Relaxed structures from a DFT study of Cr on Ga's site at the Ga core of the 90° Shockley partial in GaAs (F-43m)

They can include metastable forms and reference structures, such as a clean host or a free molecule. Learned potentials proposed many of the starting structures, and made any amorphous part.

The defect in the dipole's cell (As288CrGa287, charge -1, net moment 4 μB), relaxed in r2SCAN:
576
Lattice="19.6274 -19.6999 0.0151 21.968 19.6999 -0.0305 0 0 16.0337" pbc="T T T"
As 20.433 -16.826 0.013
Ga 22.728 -16.003 0.013
As 15.68 -13.525 0.016
As 22.626 -13.544 0.009
Ga 18.003 -12.705 0.015
As 10.98 -10.241 0.028
As 17.968 -10.245 0.013
Ga 13.309 -9.385 0.013
Ga 20.29 -9.434 0.008
As 20.323 -6.975 0.009
As 27.199 -6.997 -0.001
As 13.339 -6.908 0.003
Ga 22.641 -6.155 0.003
Ga 29.501 -6.204 0.017
Ga 8.596 -6.106 0.027
Ga 15.696 -6.124 0.008
As 8.506 -3.653 0.03
As 15.835 -3.671 0.002
As 22.765 -3.694 0.002
As 29.557 -3.747 0.011
Ga 3.791 -2.872 0.011
Ga 18.193 -2.867 0.001
Ga 25.084 -2.866 -0.007
As 18.55 -0.423 -0.007
Ga 1.108 0.414 0.024
As 35.445 2.83 0.006
As 21.15 2.871 -0.007
Ga 23.478 3.707 -0.007
Ga 37.756 3.716 -0.009
Ga 16.65 3.754 -0.004
As 30.604 6.11 0.031
As 16.714 6.188 0.002
As 23.585 6.162 -0.003
Ga 19.006 6.992 -0.004
Ga 25.914 6.978 0.003
Ga 32.941 6.97 0.003
As 12.131 9.409 -0.016
As 19.02 9.438 0.001
As 25.946 9.438 0
Ga 14.426 10.203 0.022
Ga 21.316 10.264 -0.007
Ga 28.272 10.266 0.014
As 21.272 12.718 -0.01
As 28.244 12.728 -0.002
Ga 16.681 13.466 -0.011
Ga 23.574 13.541 -0.013
As 23.456 15.996 -0.025
Ga 18.842 16.802 -0.02
As 3.446 -0.42 0.078
Ga 7.918 0.382 0.06
Ga 30.591 3.624 0.083
As 14.399 12.642 0.063
Ga 31.865 -3.013 0.206
Ga 13.913 0.62 0.254
As 32.422 -0.626 0.705
Ga 11.678 0.608 1.303
As 34.718 -0.61 1.754
As 12.217 -3.467 1.89
Ga 24.33 0.424 1.934
As 10.98 2.926 1.888
Ga 8.707 6.998 1.945
As 16.982 -16.813 2.015
Ga 19.289 -15.985 2.018
As 19.171 -13.532 2.015
As 26.049 -13.519 1.99
Ga 14.471 -12.73 2.021
Ga 21.479 -12.717 2.011
As 21.44 -10.262 2.009
As 28.306 -10.268 1.988
As 14.463 -10.247 2.017
Ga 30.613 -9.512 1.999
Ga 9.817 -9.369 2.035
Ga 16.799 -9.422 2.018
Ga 23.742 -9.437 2.007
As 30.603 -7.084 2.006
As 16.835 -6.954 2.025
As 23.769 -6.984 2.006
As 9.819 -6.88 2.032
Ga 26.073 -6.177 2.001
Ga 19.173 -6.149 2.014
Ga 12.158 -5.962 1.971
As 4.988 -3.682 2.019
As 19.305 -3.689 2.02
As 26.167 -3.72 1.998
Ga 35.103 -3.027 2.007
Ga 21.641 -2.859 2.002
Ga 28.47 -2.93 2.012
Ga 14.659 -2.79 1.974
As 28.79 -0.472 1.951
As 15.241 -0.385 2.047
As 21.977 -0.411 1.984
Ga 17.521 0.415 2.022
Ga 39.272 0.432 1.976
As 4.244 2.862 2.001
As 17.729 2.874 1.999
As 24.641 2.871 1.987
Ga 34.157 3.581 2.011
Ga 6.503 3.736 1.965
Ga 20.028 3.7 2
Ga 27.013 3.67 1.998
Ga 13.22 3.821 1.96
As 27.09 6.139 2.001
As 34.102 6.083 1.999
As 13.272 6.24 1.996
As 20.13 6.155 2.001
Ga 15.576 6.985 2.006
Ga 22.436 6.985 2.002
Ga 29.438 6.95 2.041
As 15.579 9.42 2.022
As 22.466 9.442 2.001
As 29.462 9.436 2.018
Ga 17.867 10.242 2.006
Ga 24.779 10.267 2.001
As 17.825 12.689 2.005
As 24.745 12.725 1.995
Ga 20.109 13.524 1.996
Ga 27.062 13.56 2.003
As 19.996 15.978 1.984
Ga 22.275 16.815 1.981
As 21.957 19.273 1.987
Ga 32.887 -6.303 2.11
Ga 7.312 -2.836 2.083
Ga 4.655 0.41 2.067
As 31.711 2.773 2.134
As 32.854 -3.873 2.227
As 7.03 -0.368 2.197
Ga 31.042 0.394 2.443
As 11.899 -0.385 3.594
Cr 11.023 -2.663 3.924
As 38.081 -0.428 3.922
Ga 27.652 0.403 3.912
Ga 35.7 0.418 3.882
Ga 9.871 3.779 3.92
As 9.85 6.216 3.941
As 20.441 -16.826 4.02
Ga 22.737 -16.002 4.021
As 15.676 -13.536 4.018
As 22.621 -13.55 4.015
Ga 18.001 -12.713 4.017
Ga 24.913 -12.73 4.006
As 17.97 -10.254 4.016
As 24.866 -10.282 4.007
As 10.98 -10.25 4.031
Ga 27.161 -9.484 3.996
Ga 13.299 -9.358 4.01
Ga 20.29 -9.439 4.012
As 20.326 -6.982 4.011
As 27.158 -7.049 4.004
As 13.309 -6.868 3.993
Ga 29.465 -6.332 4.01
Ga 22.639 -6.155 4.007
Ga 15.668 -6.088 4.023
Ga 8.611 -6.031 4.038
As 29.461 -3.917 4
As 36.231 -3.767 4.031
As 22.761 -3.699 4.003
As 8.606 -3.566 4.046
As 15.762 -3.623 4.032
Ga 3.771 -2.886 4.022
Ga 25.075 -2.877 3.999
Ga 18.146 -2.847 4.018
As 3.444 -0.428 4.02
As 25.352 -0.423 3.975
Ga 1.129 0.418 3.998
Ga 20.874 0.417 4.023
Ga 14.117 0.457 4.035
As 28.153 2.829 4.026
As 14.317 2.911 3.952
As 21.158 2.869 4.002
As 35.417 2.861 3.999
As 7.589 2.968 3.989
Ga 16.607 3.702 3.999
Ga 23.487 3.697 3.996
Ga 37.754 3.706 3.982
As 16.691 6.152 4.009
As 23.592 6.157 4.001
Ga 12.136 7.01 3.999
Ga 18.987 6.968 4.005
Ga 25.92 6.978 4.003
Ga 32.941 6.958 4.011
As 12.126 9.439 4.007
As 19.01 9.419 4.006
As 25.953 9.442 4.003
Ga 14.435 10.192 4.035
Ga 21.306 10.252 4.006
Ga 28.28 10.281 4.013
As 21.263 12.707 4.001
As 28.264 12.749 4.004
Ga 16.682 13.483 4.018
Ga 23.564 13.53 3.999
As 23.441 15.984 3.989
Ga 18.846 16.819 3.982
As 18.529 -0.405 4.073
Ga 30.573 3.615 4.129
As 30.598 6.102 4.073
As 14.417 12.621 4.075
Ga 31.674 -3.041 4.229
Ga 8.099 0.569 4.272
As 31.165 -0.64 4.749
Ga 10.363 0.52 5.281
As 28.859 -0.618 5.772
As 34.781 -0.475 5.931
Ga 39.254 0.422 5.935
As 10.957 2.875 5.888
As 16.96 -16.822 6.02
Ga 19.274 -15.996 6.022
As 19.162 -13.54 6.023
As 26.048 -13.517 6.021
Ga 14.508 -12.69 6.021
Ga 21.472 -12.726 6.02
As 21.431 -10.27 6.018
As 28.309 -10.269 6
As 14.481 -10.222 6.007
Ga 30.608 -9.487 6.027
Ga 9.817 -9.378 6.036
Ga 16.813 -9.413 6.017
Ga 23.733 -9.448 6.009
As 30.6 -7.057 6.036
As 16.848 -6.954 6.01
As 23.755 -6.998 6.012
As 9.822 -6.893 6.029
Ga 26.059 -6.206 6.01
Ga 19.183 -6.149 6.014
Ga 12.167 -5.995 6.02
As 26.129 -3.759 6.011
As 4.958 -3.714 6.031
As 19.314 -3.694 6.007
As 12.211 -3.522 5.985
Ga 28.425 -3.02 5.984
Ga 7.267 -2.859 6.008
Ga 21.65 -2.866 6.008
Ga 35.074 -2.939 6.017
As 21.991 -0.419 6.017
Ga 24.307 0.435 5.999
As 4.239 2.868 6.012
As 17.705 2.864 6.011
As 24.624 2.881 6.009
Ga 6.508 3.739 6.012
Ga 13.236 3.707 5.967
Ga 20.018 3.685 6.005
Ga 26.98 3.699 6.004
Ga 34.235 3.696 6.039
As 20.123 6.145 6.009
As 13.256 6.158 5.988
As 27.078 6.159 6.015
As 34.155 6.159 6.013
Ga 8.712 6.99 5.96
Ga 15.554 6.955 6.016
Ga 22.433 6.972 6.005
As 15.571 9.398 6.036
As 22.462 9.43 6.008
As 29.455 9.451 6.024
Ga 17.864 10.22 6.011
Ga 24.775 10.251 6.008
As 17.832 12.667 6.01
As 24.734 12.708 6.004
Ga 20.109 13.529 6.004
Ga 27.048 13.535 6.004
As 19.997 15.987 5.992
Ga 22.28 16.824 5.994
As 21.977 19.285 5.97
Ga 32.895 -6.291 6.089
Ga 14.605 -2.783 6.069
As 6.764 -0.426 6.079
Ga 4.488 0.404 6.052
Ga 17.331 0.417 6.072
As 31.909 2.826 6.148
Ga 29.422 6.976 6.051
As 32.863 -3.857 6.165
As 14.945 -0.328 6.188
Ga 32.547 0.44 6.446
As 10.21 -0.407 7.626
Ga 10.835 -2.798 7.911
As 25.502 -0.424 7.943
Ga 27.892 0.416 7.896
Ga 35.927 0.392 7.892
Ga 9.884 3.74 7.908
As 20.433 -16.826 8.029
Ga 22.728 -16.003 8.026
As 15.679 -13.525 8.029
As 22.625 -13.544 8.023
Ga 18.002 -12.706 8.03
Ga 24.91 -12.689 8.013
As 10.98 -10.246 8.042
As 17.968 -10.246 8.026
As 24.879 -10.244 8.014
Ga 13.313 -9.402 8.018
Ga 20.289 -9.434 8.023
Ga 27.182 -9.445 8.003
As 20.323 -6.975 8.022
As 27.199 -6.996 8.015
As 13.349 -6.932 7.992
Ga 22.64 -6.155 8.019
Ga 29.501 -6.204 8.033
Ga 8.594 -6.113 8.035
Ga 15.698 -6.129 8.02
As 36.221 -3.792 8.005
As 8.503 -3.661 8.032
As 15.836 -3.675 8.012
As 22.764 -3.695 8.016
As 29.557 -3.747 8.026
Ga 3.791 -2.872 8.042
Ga 18.192 -2.869 8.02
Ga 25.082 -2.866 8.009
As 18.543 -0.425 8.017
As 38.224 -0.433 7.971
Ga 1.113 0.415 8.04
Ga 20.859 0.42 8.002
As 35.446 2.83 8.023
As 7.635 2.863 7.993
As 21.148 2.87 8.013
As 28.187 2.856 7.985
As 14.365 3 8.005
Ga 16.646 3.749 8.013
Ga 23.477 3.706 8.011
Ga 37.757 3.716 8.007
As 30.603 6.107 8.048
As 9.845 6.182 7.953
As 16.711 6.184 8.021
As 23.584 6.161 8.015
Ga 12.137 6.974 7.989
Ga 19.003 6.99 8.014
Ga 25.913 6.976 8.02
Ga 32.94 6.966 8.019
As 12.13 9.406 8.001
As 19.019 9.436 8.019
As 25.945 9.436 8.017
Ga 14.425 10.202 8.04
Ga 21.315 10.263 8.012
Ga 28.271 10.263 8.029
As 21.271 12.718 8.01
As 28.242 12.725 8.015
Ga 16.681 13.466 8.007
Ga 23.573 13.541 8.009
As 23.456 15.996 8.003
Ga 18.842 16.801 7.999
As 3.453 -0.418 8.092
Ga 7.921 0.379 8.059
Ga 30.589 3.621 8.1
As 14.399 12.641 8.081
Ga 31.865 -3.013 8.222
Ga 13.899 0.614 8.272
As 32.42 -0.626 8.721
Ga 11.652 0.596 9.308
As 34.715 -0.609 9.767
As 12.244 -3.57 9.885
As 10.976 2.919 9.905
As 16.982 -16.812 10.032
Ga 19.289 -15.984 10.034
As 19.171 -13.531 10.031
As 26.048 -13.516 10.002
Ga 14.473 -12.736 10.036
Ga 21.479 -12.717 10.026
As 14.465 -10.255 10.03
As 21.439 -10.262 10.024
As 28.306 -10.27 10.001
Ga 30.612 -9.512 10.015
Ga 16.801 -9.428 10.034
Ga 23.742 -9.439 10.022
As 30.602 -7.084 10.022
As 16.839 -6.961 10.037
As 23.768 -6.986 10.021
As 9.828 -6.893 10.037
Ga 19.177 -6.152 10.03
Ga 26.072 -6.178 10.016
Ga 12.182 -6.046 9.969
As 5.022 -3.671 10.047
As 19.311 -3.692 10.034
As 26.166 -3.721 10.013
Ga 35.101 -3.027 10.023
Ga 21.646 -2.861 10.019
Ga 28.468 -2.931 10.027
Ga 14.686 -2.813 9.997
As 28.787 -0.474 9.964
As 21.976 -0.412 10.002
Ga 17.503 0.407 10.045
Ga 24.327 0.424 9.952
Ga 39.273 0.434 9.992
As 4.242 2.865 10.015
As 17.721 2.867 10.018
As 24.642 2.872 10.005
Ga 34.157 3.579 10.028
Ga 6.5 3.742 9.973
Ga 20.022 3.696 10.019
Ga 27.013 3.672 10.015
Ga 13.215 3.815 9.982
As 27.09 6.141 10.019
As 34.102 6.079 10.014
As 13.27 6.235 10.015
As 20.129 6.152 10.019
Ga 8.708 6.996 9.953
Ga 15.573 6.981 10.025
Ga 22.436 6.986 10.019
As 15.577 9.417 10.04
As 22.469 9.445 10.019
As 29.463 9.435 10.033
Ga 17.866 10.24 10.024
Ga 24.784 10.272 10.02
As 17.824 12.688 10.024
As 24.756 12.732 10.015
Ga 20.108 13.524 10.015
Ga 27.076 13.57 10.021
As 19.994 15.977 10.004
Ga 22.274 16.816 10.003
As 21.958 19.274 10.003
Ga 9.818 -9.381 10.05
Ga 32.886 -6.302 10.127
Ga 7.35 -2.8 10.078
As 15.214 -0.401 10.071
Ga 4.656 0.415 10.08
Ga 29.438 6.949 10.058
As 32.851 -3.872 10.245
As 7.039 -0.345 10.211
As 31.71 2.772 10.151
Ga 31.035 0.394 10.457
As 11.759 -0.363 11.646
Ga 11.199 -2.753 11.936
As 38.079 -0.427 11.937
Ga 27.651 0.404 11.923
Ga 35.698 0.418 11.899
Ga 9.863 3.792 11.934
As 20.442 -16.824 12.036
Ga 22.737 -16 12.038
As 15.676 -13.534 12.038
As 22.621 -13.549 12.031
Ga 18.001 -12.714 12.034
Ga 24.914 -12.73 12.022
As 10.982 -10.256 12.048
As 17.97 -10.256 12.034
As 24.866 -10.282 12.023
Ga 27.161 -9.486 12.011
Ga 13.306 -9.38 12.029
Ga 20.291 -9.442 12.03
As 27.157 -7.051 12.02
As 20.327 -6.984 12.029
As 13.324 -6.895 12.01
Ga 29.464 -6.334 12.026
Ga 22.64 -6.158 12.024
Ga 15.681 -6.106 12.041
Ga 8.676 -5.997 12.049
As 29.459 -3.919 12.015
As 36.228 -3.766 12.047
As 22.764 -3.702 12.02
As 15.783 -3.64 12.049
Ga 3.784 -2.881 12.039
Ga 18.164 -2.85 12.035
Ga 25.077 -2.878 12.015
As 3.446 -0.424 12.035
As 25.352 -0.424 11.99
Ga 1.129 0.419 12.014
Ga 20.876 0.419 12.038
As 28.153 2.829 12.042
As 14.289 2.869 11.969
As 21.16 2.871 12.019
As 35.417 2.862 12.016
As 7.579 2.989 12.004
Ga 16.583 3.681 12.016
Ga 23.49 3.703 12.012
Ga 37.754 3.707 12
As 16.682 6.137 12.026
As 9.847 6.226 11.954
As 23.598 6.165 12.017
Ga 12.136 7.014 12.016
Ga 18.98 6.96 12.021
Ga 25.928 6.991 12.019
Ga 32.942 6.952 12.028
As 12.126 9.441 12.023
As 19.008 9.413 12.023
As 25.969 9.46 12.019
Ga 21.305 10.25 12.022
Ga 28.301 10.306 12.029
As 21.266 12.706 12.018
As 28.305 12.788 12.02
Ga 16.68 13.484 12.034
Ga 23.568 13.533 12.015
As 23.451 15.987 12.006
Ga 18.842 16.82 11.999
As 8.7 -3.492 12.053
As 18.53 -0.407 12.088
Ga 14.058 0.393 12.057
Ga 30.574 3.615 12.146
As 30.598 6.101 12.09
Ga 14.434 10.193 12.052
As 14.416 12.622 12.091
Ga 31.669 -3.043 12.248
Ga 8.078 0.598 12.302
As 31.16 -0.64 12.769
Ga 10.315 0.592 13.347
As 28.858 -0.621 13.783
As 34.779 -0.475 13.947
As 10.945 2.919 13.917
As 16.96 -16.821 14.037
Ga 19.275 -15.996 14.04
As 19.162 -13.54 14.041
As 26.046 -13.513 14.041
Ga 14.508 -12.689 14.044
Ga 21.473 -12.726 14.038
As 21.432 -10.27 14.037
As 28.308 -10.266 14.016
As 14.48 -10.22 14.036
Ga 30.607 -9.486 14.044
Ga 16.815 -9.416 14.037
Ga 23.734 -9.45 14.027
As 16.851 -6.958 14.035
As 23.755 -6.999 14.03
Ga 19.186 -6.151 14.033
Ga 26.06 -6.209 14.027
Ga 12.177 -6.041 14.034
As 26.129 -3.761 14.028
As 4.996 -3.7 14.036
As 19.321 -3.696 14.026
As 12.23 -3.558 14.023
Ga 28.426 -3.025 14.001
Ga 21.656 -2.866 14.026
Ga 35.072 -2.939 14.034
Ga 7.31 -2.818 14.042
As 21.996 -0.419 14.031
Ga 24.312 0.436 14.014
Ga 39.252 0.422 13.95
As 4.237 2.871 14.031
As 17.702 2.864 14.025
As 24.626 2.882 14.024
Ga 6.505 3.745 14.036
Ga 13.235 3.711 13.982
Ga 20.017 3.686 14.019
Ga 26.982 3.7 14.019
As 20.125 6.146 14.024
As 13.257 6.162 14.003
As 27.08 6.162 14.031
As 34.155 6.159 14.032
Ga 8.71 6.994 13.976
Ga 15.554 6.957 14.031
Ga 22.435 6.976 14.021
As 22.467 9.434 14.023
As 29.457 9.455 14.042
Ga 17.864 10.221 14.027
Ga 24.782 10.258 14.023
As 17.832 12.667 14.025
As 24.747 12.717 14.018
Ga 20.109 13.529 14.018
Ga 27.064 13.547 14.018
As 19.996 15.987 14.005
Ga 22.278 16.825 14.005
As 21.975 19.286 13.985
Ga 9.819 -9.383 14.052
As 30.599 -7.055 14.053
As 9.828 -6.894 14.053
Ga 32.894 -6.29 14.105
Ga 14.643 -2.784 14.076
As 6.756 -0.406 14.11
Ga 4.476 0.406 14.074
Ga 17.334 0.417 14.084
Ga 34.235 3.696 14.057
Ga 29.424 6.978 14.066
As 15.571 9.399 14.052
As 32.862 -3.857 14.182
As 14.944 -0.332 14.203
As 31.909 2.826 14.164
Ga 32.544 0.44 14.465
As 10.214 -0.383 15.659
Ga 10.832 -2.77 15.944
Ga 27.899 0.417 15.916
Ga 35.926 0.391 15.91
Ga 9.877 3.763 15.938
Ga 24.91 -12.689 16.035
As 24.879 -10.244 16.034
Ga 27.183 -9.446 16.022
As 36.221 -3.791 16.02
As 25.508 -0.423 15.957
As 38.223 -0.433 15.987
Ga 20.865 0.421 16.013
As 7.635 2.867 16.017
As 28.189 2.857 16
As 14.37 3.006 16.016
As 9.842 6.198 15.975
Ga 12.138 6.978 16.005
